Relaxed structures from a DFT study of C on Si's site next to Mg on Si's site in Si3N4 (P63/m)

They can include metastable forms, forms that only their symmetry keeps from distorting, and reference structures, such as a clean host or a free molecule. Many lattices were held, and may come from another functional. Learned potentials proposed many of the starting structures, and made any amorphous part.

A supercell with the defect (1 C, 1 Mg, 96 N and 70 Si atoms), relaxed in r2SCAN:
168
Lattice="0 -13.173 0 11.4082 -6.5865 0 -3.8027 6.5865 11.6245" pbc="T T T"
N 4.036 -2.352 0.044
Si 5.483 -14.677 0.629
Si 3.652 -3.981 0.629
N 8.693 -15.384 0.748
Si 10.034 -14.287 0.73
N 5.183 -12.978 0.721
N 8.979 -11.2 0.727
Si 7.392 -10.512 0.721
N 4.82 -8.782 0.731
N 7.601 -8.8 0.734
N -0.007 -8.732 0.732
Si 1.598 -8.106 0.736
Si 9.185 -8.112 0.733
Si 6.225 -7.763 0.731
N 1.398 -6.386 0.737
N 9.026 -6.385 0.741
N 5.21 -4.715 0.723
Si 11.156 -17.016 0.752
N 1.363 -11.01 0.786
N 1.032 -1.974 0.774
C 1.75 -0.766 0.814
N 6.207 -15.163 2.125
N 2.111 -13.39 2.072
N 2.806 -4.349 2.105
N 10.379 -17.565 2.203
Si 7.819 -15.863 2.166
N 9.998 -13.349 2.181
Si 5.18 -12.023 2.169
Si 2.168 -11.6 2.176
Si 9.826 -11.628 2.179
N 3.785 -11.001 2.186
N 6.583 -11.008 2.176
Si 4.007 -9.272 2.186
N 2.436 -8.546 2.193
N 10.023 -8.549 2.191
N 6.206 -6.82 2.19
Si 1.4 -5.402 2.154
Si 8.992 -5.432 2.193
Si 6.025 -5.101 2.184
N 0.02 -4.353 2.156
N 7.604 -4.402 2.179
Si 0.201 -2.642 2.2
N 3.78 -2.16 3.469
N 8.604 -15.337 3.616
Si 5.386 -14.683 3.587
Si 10.009 -14.313 3.627
N 5.2 -12.965 3.619
N 1.366 -11.186 3.648
N 8.991 -11.189 3.632
Si 7.4 -10.505 3.631
N -0.004 -8.76 3.646
N 4.817 -8.777 3.638
N 7.604 -8.788 3.639
Si 1.592 -8.084 3.637
Si 9.191 -8.101 3.648
Si 6.221 -7.758 3.641
N 1.44 -6.351 3.61
N 9.023 -6.375 3.649
N 5.172 -4.612 3.617
Si 3.598 -3.891 3.583
Si 2.357 -1.165 3.559
Si -0.219 -10.476 3.654
N 0.997 -2.196 3.653
N 2.787 -4.38 5.044
N 6.206 -1.978 5.044
N 2.391 -0.213 5.022
Si 5.187 -12.016 5.081
Si 2.211 -11.658 5.081
N 3.8 -10.981 5.086
N 6.59 -10.999 5.084
Si 4.001 -9.262 5.089
N 2.417 -8.551 5.096
N -1.419 -6.795 5.067
N 6.185 -6.791 5.08
Si 1.394 -5.417 5.072
Si 8.99 -5.416 5.1
Si -1.595 -5.073 5.097
Si 6.011 -5.063 5.078
N 0 -4.397 5.09
N 7.601 -4.386 5.072
Si 0.192 -2.684 5.104
Si 7.809 -2.664 5.081
N -1.379 -1.961 5.096
N -1.017 2.2 5.112
N 8.613 -15.343 6.528
N 5.215 -12.973 6.527
N 1.382 -11.221 6.543
N 8.992 -11.141 6.532
Si 7.404 -10.484 6.537
N 4.811 -8.761 6.537
N 7.598 -8.762 6.542
Si 9.195 -8.091 6.55
Si 6.212 -7.734 6.537
N 1.448 -6.367 6.525
N 5.169 -4.626 6.529
Si 3.589 -3.921 6.519
N 1.016 -2.162 6.533
N 3.798 -2.205 6.479
Si 5.39 -1.527 6.514
Si 2.426 -1.165 6.494
Si -0.195 -10.487 6.567
N 0.006 -8.772 6.635
Si 1.591 -8.089 6.557
Si -1.399 -7.705 6.566
N 9.042 -6.361 6.552
N -1.33 -6.706 7.887
Si 5.212 -12.032 7.99
N 3.821 -10.996 7.988
N 6.608 -11.005 7.993
Si 4.037 -9.285 7.996
N 2.429 -8.57 8.018
N 6.188 -6.791 7.987
Si 1.35 -5.423 7.981
Si -1.577 -5.067 7.985
Si 6.019 -5.066 7.981
N 2.784 -4.426 7.981
N 7.602 -4.402 7.958
N 0.008 -4.35 8.005
Si 0.217 -2.651 7.996
Si 7.812 -2.67 8.003
N 6.206 -1.987 7.962
N -1.364 -1.945 7.997
N 2.423 -0.234 7.961
Si -2.42 1.177 8.006
Si 2.24 1.483 7.978
N -0.985 2.203 8.038
N 4.9 -8.811 9.418
N 7.629 -8.791 9.45
Si 6.258 -7.739 9.433
N 1.355 -6.393 9.445
N 5.19 -4.613 9.441
Si 3.598 -3.927 9.431
N 3.814 -2.214 9.43
Si -2.202 -1.514 9.448
Si 5.41 -1.536 9.435
Si 2.443 -1.175 9.429
N -2.433 0.204 9.441
N 5.238 0.195 9.446
N 1.42 1.888 9.443
N -2.859 4.328 9.436
Si 7.417 -10.511 9.454
Si 1.726 -8.083 9.511
N -2.411 -4.641 9.482
N 1.025 -2.168 9.452
Si -0.157 2.574 9.511
Mg -1.349 -7.658 9.606
N 0.218 -8.915 10.083
Si 5.216 -12.035 10.904
N 3.839 -10.984 10.899
N 6.599 -10.99 10.916
Si 4.131 -9.279 10.894
N 2.68 -8.388 10.888
N 6.196 -6.778 10.886
Si 1.362 -5.428 10.899
Si 6.024 -5.046 10.901
N -0.022 -4.404 10.913
N 2.779 -4.429 10.888
Si 0.208 -2.679 10.896
Si 7.823 -2.634 10.869
N -1.363 -1.951 10.903
N 6.216 -1.972 10.917
N 2.44 -0.241 10.894
Si -2.456 1.131 10.903
Si 2.27 1.474 10.899
N -1.003 2.037 10.889
Si -1.644 -5.016 11.003
N 7.616 -4.368 10.974
N -1.746 -6.714 11.327
